Relaxed surfaces of AlTiN2 (P4/mmm)

Miller indices refer to the conventional cell with roughly a = 2.9 Å, c = 4.3 Å. A slab's termination, or an adsorbate's site, needn't be the most stable one. Unless it was free, the lattice is the bulk crystal's, which may come from another functional.

A (001) slab (2 Al, 4 N and 2 Ti atoms), relaxed in RPBE with the first 4 atoms held:
8
Lattice="2.9583 0 0 0 2.9583 0 0 0 21.0931" pbc="T T F"
N 1.479 1.479 6.04
Al 0 0 6.159
N 0 0 8.231
Ti 1.479 1.479 8.231
Al 0 0 10.342
N 1.479 1.479 10.359
Ti 1.479 1.479 12.392
N 0 0 12.475

A (001) slab with H added as an adsorbate (10 Al, 1 H, 20 N and 10 Ti atoms), relaxed in RPBE with the first 20 atoms held:
41
Lattice="2.9583 5.9166 0 -5.9166 2.9583 0 0 0 21.0931" pbc="T T F"
N 0 0 6.111
N -2.958 2.958 6.111
N 0 2.958 6.111
N -2.958 5.917 6.111
N 0 5.917 6.111
Ti -1.479 1.479 6.194
Ti -4.437 4.437 6.194
Ti -1.479 4.437 6.194
Ti 1.479 4.437 6.194
Ti -1.479 7.396 6.194
Al 0 0 8.231
N -1.479 1.479 8.231
Al -2.958 2.958 8.231
Al 0 2.958 8.231
N -4.437 4.437 8.231
N -1.479 4.437 8.231
N 1.479 4.437 8.231
Al -2.958 5.917 8.231
Al 0 5.917 8.231
N -1.479 7.396 8.231
N 0 0 10.264
N -2.947 2.957 10.34
N 0.002 2.969 10.34
N -2.96 5.905 10.34
N -0.011 5.918 10.34
Ti -1.445 1.43 10.384
Ti -4.487 4.403 10.384
Ti -1.479 4.437 10.352
Ti 1.528 4.472 10.384
Ti -1.514 7.445 10.384
Al -2.958 2.959 12.423
Al -0.001 2.958 12.423
Al -2.958 5.917 12.423
Al 0 5.916 12.423
N -1.498 1.515 12.514
N -1.479 4.437 12.503
N 1.443 4.419 12.514
N -4.402 4.456 12.514
N -1.461 7.36 12.514
Al 0 0 13.036
H 0 0 14.632

A (001) slab with H added as an adsorbate (10 Al, 1 H, 20 N and 10 Ti atoms), relaxed in RPBE with the first 20 atoms held:
41
Lattice="2.9583 5.9166 0 -5.9166 2.9583 0 0 0 21.0931" pbc="T T F"
N -1.479 1.479 6.04
N -4.437 4.437 6.04
N -1.479 4.437 6.04
N 1.479 4.437 6.04
N -1.479 7.396 6.04
Al 0 0 6.159
Al -2.958 2.958 6.159
Al 0 2.958 6.159
Al -2.958 5.917 6.159
Al 0 5.917 6.159
N 0 0 8.231
Ti -1.479 1.479 8.231
N -2.958 2.958 8.231
N 0 2.958 8.231
Ti -4.437 4.437 8.231
Ti -1.479 4.437 8.231
Ti 1.479 4.437 8.231
N -2.958 5.917 8.231
N 0 5.917 8.231
Ti -1.479 7.396 8.231
N -4.438 4.437 10.337
Al 0 5.917 10.343
N -1.48 1.475 10.361
Al 0.023 2.929 10.366
Al -5.887 2.982 10.365
Al -2.982 2.988 10.365
N -1.478 4.441 10.361
N 1.475 4.439 10.361
Al -2.988 5.893 10.365
N -1.475 7.395 10.361
Ti -1.481 1.481 12.397
N -2.954 2.958 12.446
N -0.004 2.958 12.446
Ti -1.478 4.436 12.397
Ti 1.481 4.439 12.397
N -2.958 5.921 12.446
Ti -1.481 7.394 12.397
N -2.958 8.87 12.446
N 0 5.917 12.467
Ti -4.437 4.437 12.672
H -4.436 4.436 14.452

A (001) slab with N added as an adsorbate (10 Al, 21 N and 10 Ti atoms), relaxed in RPBE with the first 20 atoms held:
41
Lattice="2.9583 5.9166 0 -5.9166 2.9583 0 0 0 21.0931" pbc="T T F"
N 0 0 6.111
N -2.958 2.958 6.111
N 0 2.958 6.111
N -2.958 5.917 6.111
N 0 5.917 6.111
Ti -1.479 1.479 6.194
Ti -4.437 4.437 6.194
Ti -1.479 4.437 6.194
Ti 1.479 4.437 6.194
Ti -1.479 7.396 6.194
Al 0 0 8.231
N -1.479 1.479 8.231
Al -2.958 2.958 8.231
Al 0 2.958 8.231
N -4.437 4.437 8.231
N -1.479 4.437 8.231
N 1.479 4.437 8.231
Al -2.958 5.917 8.231
Al 0 5.917 8.231
N -1.479 7.396 8.231
Ti -1.458 1.482 10.345
N -2.954 2.95 10.326
N -0.003 2.966 10.327
Ti -1.499 4.434 10.346
Ti 1.506 4.383 10.327
N -2.935 5.911 10.327
N 0 5.916 10.264
N 2.935 5.922 10.327
Ti -1.506 7.449 10.327
Ti -4.437 4.437 10.645
Al 0.002 5.915 12.33
N -1.676 1.38 12.484
Al -2.943 2.753 12.456
Al -0.016 3.162 12.456
N 1.528 4.385 12.517
N -1.281 4.536 12.483
Al 2.76 5.843 12.469
Al -2.757 5.988 12.469
N -1.528 7.448 12.517
N -3.74 4.421 12.757
N -5.134 4.453 12.757

A (001) slab with N added as an adsorbate (10 Al, 21 N and 10 Ti atoms), relaxed in RPBE with the first 20 atoms held:
41
Lattice="2.9583 5.9166 0 -5.9166 2.9583 0 0 0 21.0931" pbc="T T F"
N -1.479 1.479 6.04
N -4.437 4.437 6.04
N -1.479 4.437 6.04
N 1.479 4.437 6.04
N -1.479 7.396 6.04
Al 0 0 6.159
Al -2.958 2.958 6.159
Al 0 2.958 6.159
Al -2.958 5.917 6.159
Al 0 5.917 6.159
N 0 0 8.231
Ti -1.479 1.479 8.231
N -2.958 2.958 8.231
N 0 2.958 8.231
Ti -4.437 4.437 8.231
Ti -1.479 4.437 8.231
Ti 1.479 4.437 8.231
N -2.958 5.917 8.231
N 0 5.917 8.231
Ti -1.479 7.396 8.231
N -4.448 4.424 10.342
N -1.479 4.437 10.339
N 1.489 4.451 10.342
N -1.505 1.446 10.38
Al 0.074 2.942 10.364
Al -3.013 3.009 10.393
Al -3.032 5.933 10.364
Al 0.055 5.865 10.393
N -1.453 7.429 10.38
Al 0 0 10.466
N -0.052 2.951 12.295
Ti -1.479 4.437 12.346
N -2.906 5.924 12.295
Ti -1.487 1.464 12.398
Ti -1.471 7.411 12.398
N -2.952 2.975 12.523
N -0.006 5.9 12.523
N 0 0 12.574
Ti 1.481 4.267 12.944
Ti -4.439 4.608 12.944
N 1.479 2.958 14.275

A (001) slab (10 Al, 20 N and 10 Ti atoms), relaxed in RPBE with the first 20 atoms held:
40
Lattice="2.9583 5.9166 0 -5.9166 2.9583 0 0 0 21.0931" pbc="T T F"
N 0 0 6.111
N -2.958 2.958 6.111
N 0 2.958 6.111
N -2.958 5.917 6.111
N 0 5.917 6.111
Ti -1.479 1.479 6.194
Ti -4.437 4.437 6.194
Ti -1.479 4.437 6.194
Ti 1.479 4.437 6.194
Ti -1.479 7.396 6.194
Al 0 0 8.231
N -1.479 1.479 8.231
Al -2.958 2.958 8.231
Al 0 2.958 8.231
N -4.437 4.437 8.231
N -1.479 4.437 8.231
N 1.479 4.437 8.231
Al -2.958 5.917 8.231
Al 0 5.917 8.231
N -1.479 7.396 8.231
Ti -1.482 1.48 10.349
Ti -4.438 4.437 10.35
Ti -1.481 7.395 10.35
N -0.002 0.001 10.354
N -2.96 2.958 10.354
N -0.001 2.958 10.354
Ti -1.481 4.438 10.351
Ti 1.478 4.438 10.35
N -2.96 5.917 10.354
N -0.001 5.916 10.353
Al -0.002 0 12.424
Al -2.961 2.957 12.425
Al -0.001 2.958 12.424
Al -2.96 5.916 12.425
Al -0.001 5.918 12.425
N -1.483 1.479 12.544
N -4.44 4.437 12.546
N -1.481 4.438 12.542
N 1.478 4.438 12.543
N -1.481 7.395 12.543

A (001) slab with H added as an adsorbate (8 Al, 1 H, 16 N and 8 Ti atoms), relaxed in RPBE with the first 16 atoms held:
33
Lattice="5.9166 0 0 0 5.9166 0 0 0 21.0931" pbc="T T F"
N 0 0 6.112
N 2.958 0 6.112
N 0 2.958 6.112
N 2.958 2.958 6.112
Ti 1.479 1.479 6.195
Ti 4.437 1.479 6.195
Ti 1.479 4.437 6.195
Ti 4.437 4.437 6.195
Al 0 0 8.231
Al 2.958 0 8.231
N 1.479 1.479 8.231
N 4.437 1.479 8.231
Al 0 2.958 8.231
Al 2.958 2.958 8.231
N 1.479 4.437 8.231
N 4.437 4.437 8.231
N 0 0 10.247
N 2.958 2.958 10.312
N 2.958 0 10.358
Ti 1.448 1.448 10.387
Ti 4.469 1.448 10.387
N 0 2.958 10.358
Ti 1.448 4.469 10.387
Ti 4.469 4.469 10.387
Al 2.958 0 12.428
Al 0 2.958 12.428
Al 2.958 2.958 12.418
N 1.5 1.5 12.503
N 4.417 1.5 12.503
N 1.5 4.417 12.503
N 4.417 4.417 12.503
Al 0 0 13.023
H 0 0 14.618

A (001) slab with H added as an adsorbate (8 Al, 1 H, 16 N and 8 Ti atoms), relaxed in RPBE with the first 16 atoms held:
33
Lattice="5.9166 0 0 0 5.9166 0 0 0 21.0931" pbc="T T F"
N 1.479 1.479 6.04
N 4.437 1.479 6.04
N 1.479 4.437 6.04
N 4.437 4.437 6.04
Al 0 0 6.159
Al 2.958 0 6.159
Al 0 2.958 6.159
Al 2.958 2.958 6.159
N 0 0 8.231
N 2.958 0 8.231
Ti 1.479 1.479 8.231
Ti 4.437 1.479 8.231
N 0 2.958 8.231
N 2.958 2.958 8.231
Ti 1.479 4.437 8.231
Ti 4.437 4.437 8.231
N 1.479 1.479 10.335
N 4.437 4.437 10.347
Al 0.027 0.027 10.363
Al 2.931 0.027 10.363
N 4.437 1.479 10.36
Al 0.027 2.931 10.363
Al 2.931 2.931 10.363
N 1.479 4.437 10.36
Ti 4.437 4.437 12.344
Ti 4.437 1.479 12.407
N 2.96 2.96 12.442
N 5.914 2.96 12.442
Ti 1.479 4.437 12.407
N 2.96 5.914 12.442
N 5.914 5.914 12.442
Ti 1.479 1.479 12.691
H 1.479 1.479 14.462

A (001) slab (8 Al, 16 N and 8 Ti atoms), relaxed in RPBE with the first 16 atoms held:
32
Lattice="5.9166 0 0 0 5.9166 0 0 0 21.0931" pbc="T T F"
N 0 0 6.112
N 2.958 0 6.112
N 0 2.958 6.112
N 2.958 2.958 6.112
Ti 1.479 1.479 6.195
Ti 4.437 1.479 6.195
Ti 1.479 4.437 6.195
Ti 4.437 4.437 6.195
Al 0 0 8.231
Al 2.958 0 8.231
N 1.479 1.479 8.231
N 4.437 1.479 8.231
Al 0 2.958 8.231
Al 2.958 2.958 8.231
N 1.479 4.437 8.231
N 4.437 4.437 8.231
Ti 1.479 1.479 10.346
Ti 4.438 1.479 10.346
Ti 1.479 4.438 10.346
Ti 4.438 4.438 10.346
N 0 0 10.354
N 2.958 0 10.354
N 0 2.958 10.354
N 2.958 2.958 10.354
Al 0 0 12.421
Al 2.958 0 12.421
Al 0 2.958 12.421
Al 2.958 2.958 12.42
N 1.479 1.479 12.539
N 4.437 1.479 12.539
N 1.479 4.437 12.539
N 4.437 4.437 12.539

A (001) slab with N added as an adsorbate (8 Al, 17 N and 8 Ti atoms), relaxed in RPBE with the first 16 atoms held:
33
Lattice="5.9166 0 0 0 5.9166 0 0 0 21.0931" pbc="T T F"
N 1.479 1.479 6.04
N 4.437 1.479 6.04
N 1.479 4.437 6.04
N 4.437 4.437 6.04
Al 0 0 6.159
Al 2.958 0 6.159
Al 0 2.958 6.159
Al 2.958 2.958 6.159
N 0 0 8.231
N 2.958 0 8.231
Ti 1.479 1.479 8.231
Ti 4.437 1.479 8.231
N 0 2.958 8.231
N 2.958 2.958 8.231
Ti 1.479 4.437 8.231
Ti 4.437 4.437 8.231
Al 0.07 0 10.375
Al 2.888 0 10.375
N 1.479 1.491 10.357
N 4.437 1.524 10.361
N 1.479 4.426 10.357
N 4.437 4.392 10.361
Al 0.085 2.958 10.458
Al 2.873 2.958 10.458
N 3.016 0 12.315
N 5.859 0 12.315
Ti 4.437 1.496 12.352
Ti 4.437 4.421 12.352
N 2.973 2.958 12.594
N 5.902 2.958 12.594
Ti 1.479 1.317 12.965
Ti 1.479 4.599 12.965
N 1.479 0 14.279

A (001) slab with N added as an adsorbate (8 Al, 17 N and 8 Ti atoms), relaxed in RPBE with the first 16 atoms held:
33
Lattice="5.9166 0 0 0 5.9166 0 0 0 21.0931" pbc="T T F"
N 1.479 1.479 6.04
N 4.437 1.479 6.04
N 1.479 4.437 6.04
N 4.437 4.437 6.04
Al 0 0 6.159
Al 2.958 0 6.159
Al 0 2.958 6.159
Al 2.958 2.958 6.159
N 0 0 8.231
N 2.958 0 8.231
Ti 1.479 1.479 8.231
Ti 4.437 1.479 8.231
N 0 2.958 8.231
N 2.958 2.958 8.231
Ti 1.479 4.437 8.231
Ti 4.437 4.437 8.231
Al 0 0 10.246
Al 2.958 -0.001 10.388
N 1.491 1.491 10.384
N 4.425 1.491 10.383
Al -0.001 2.958 10.388
Al 2.958 2.958 10.378
N 1.491 4.425 10.383
N 4.425 4.425 10.383
N 5.915 5.915 12.126
Ti 1.46 1.46 12.495
Ti 4.455 1.459 12.496
N 2.957 2.957 12.488
N 5.916 2.957 12.488
Ti 1.459 4.455 12.496
Ti 4.456 4.456 12.497
N 2.957 5.916 12.488
N 5.914 5.914 13.537

A (001) slab (8 Al, 16 N and 8 Ti atoms), relaxed in RPBE with the first 16 atoms held:
32
Lattice="5.9166 0 0 0 5.9166 0 0 0 21.0931" pbc="T T F"
N 1.479 1.479 6.04
N 4.437 1.479 6.04
N 1.479 4.437 6.04
N 4.437 4.437 6.04
Al 0 0 6.159
Al 2.958 0 6.159
Al 0 2.958 6.159
Al 2.958 2.958 6.159
N 0 0 8.231
N 2.958 0 8.231
Ti 1.479 1.479 8.231
Ti 4.437 1.479 8.231
N 0 2.958 8.231
N 2.958 2.958 8.231
Ti 1.479 4.437 8.231
Ti 4.437 4.437 8.231
Al 0 0 10.337
Al 2.958 0 10.337
Al 0 2.958 10.337
Al 2.958 2.958 10.337
N 1.479 1.479 10.354
N 4.437 1.479 10.354
N 1.479 4.437 10.354
N 4.437 4.437 10.354
Ti 1.479 1.479 12.383
Ti 4.437 1.479 12.383
Ti 1.479 4.437 12.383
Ti 4.437 4.437 12.383
N 0 0 12.474
N 2.958 0 12.474
N 0 2.958 12.474
N 2.958 2.958 12.474

A (001) slab with CO added as an adsorbate (8 Al, 1 C, 16 N, 1 O and 8 Ti atoms), relaxed in RPBE with the first 16 atoms held:
34
Lattice="5.9166 0 0 0 5.9166 0 0 0 21.0931" pbc="T T F"
N 1.479 1.479 6.04
N 4.437 1.479 6.04
N 1.479 4.437 6.04
N 4.437 4.437 6.04
Al 0 0 6.159
Al 2.958 0 6.159
Al 0 2.958 6.159
Al 2.958 2.958 6.159
N 0 0 8.231
N 2.958 0 8.231
Ti 1.479 1.479 8.231
Ti 4.437 1.479 8.231
N 0 2.958 8.231
N 2.958 2.958 8.231
Ti 1.479 4.437 8.231
Ti 4.437 4.437 8.231
N 4.438 4.437 10.339
Al 0.023 0.023 10.372
Al 2.936 0.023 10.372
N 1.479 1.48 10.366
N 4.438 1.479 10.366
Al 0.023 2.935 10.372
Al 2.935 2.936 10.372
N 1.479 4.437 10.366
Ti 4.437 1.479 12.425
N 2.974 2.974 12.449
Ti 1.479 4.438 12.425
Ti 4.438 4.438 12.353
N 2.974 5.9 12.448
N 5.901 5.901 12.449
N 5.901 2.974 12.45
Ti 1.481 1.478 12.663
C 1.49 1.47 14.788
O 1.5 1.461 15.954

A (001) slab with CO added as an adsorbate (8 Al, 1 C, 16 N, 1 O and 8 Ti atoms), relaxed in RPBE with the first 16 atoms held:
34
Lattice="5.9166 0 0 0 5.9166 0 0 0 21.0931" pbc="T T F"
N 1.479 1.479 6.04
N 4.437 1.479 6.04
N 1.479 4.437 6.04
N 4.437 4.437 6.04
Al 0 0 6.159
Al 2.958 0 6.159
Al 0 2.958 6.159
Al 2.958 2.958 6.159
N 0 0 8.231
N 2.958 0 8.231
Ti 1.479 1.479 8.231
Ti 4.437 1.479 8.231
N 0 2.958 8.231
N 2.958 2.958 8.231
Ti 1.479 4.437 8.231
Ti 4.437 4.437 8.231
N 4.438 1.495 10.344
N 1.479 1.481 10.38
Al 0.049 2.959 10.407
Al 2.91 2.959 10.407
N 1.479 4.434 10.376
N 4.437 4.423 10.36
Al 0.037 5.913 10.369
Al 2.922 5.913 10.369
N 3.016 0.004 12.373
N 5.859 0.004 12.373
Ti 4.437 1.49 12.363
Ti 4.438 4.418 12.388
N 2.97 2.948 12.481
N 5.905 2.948 12.481
Ti 1.479 1.375 12.657
Ti 1.479 4.508 12.677
C 1.48 5.696 14.399
O 1.48 0.895 14.882
